Relaxed crystal structures

Sr(SCN)2 (P-4m2), relaxed in r2SCAN:
{"group": "P-4m2", "cell": {"a": 4.945, "c": 5.884}, "sites": [["Sr", "1a", 0, 0, 0], ["C", "2g", 0, 0.5, 0.3736], ["N", "2g", 0, 0.5, 0.1725], ["S", "2g", 0, 0.5, 0.6479]]}

AgSCN (R3m), relaxed in r2SCAN:
{"group": "R3m", "cell": {"a": 4.249, "c": 17.425}, "sites": [["Ag", "3a", 0, 0, 0], ["C", "3a", 0, 0, 0.1928], ["N", "3a", 0, 0, 0.126], ["S", "3a", 0, 0, 0.2878]]}

Sr(SCN)2 (Immm), relaxed in r2SCAN:
{"group": "Immm", "cell": {"a": 4.225, "b": 5.86, "c": 11.805}, "sites": [["Sr", "2a", 0, 0, 0], ["N", "4j", 0.5, 0, 0.1351], ["C", "4j", 0.5, 0, 0.2351], ["S", "4j", 0.5, 0, 0.372]]}
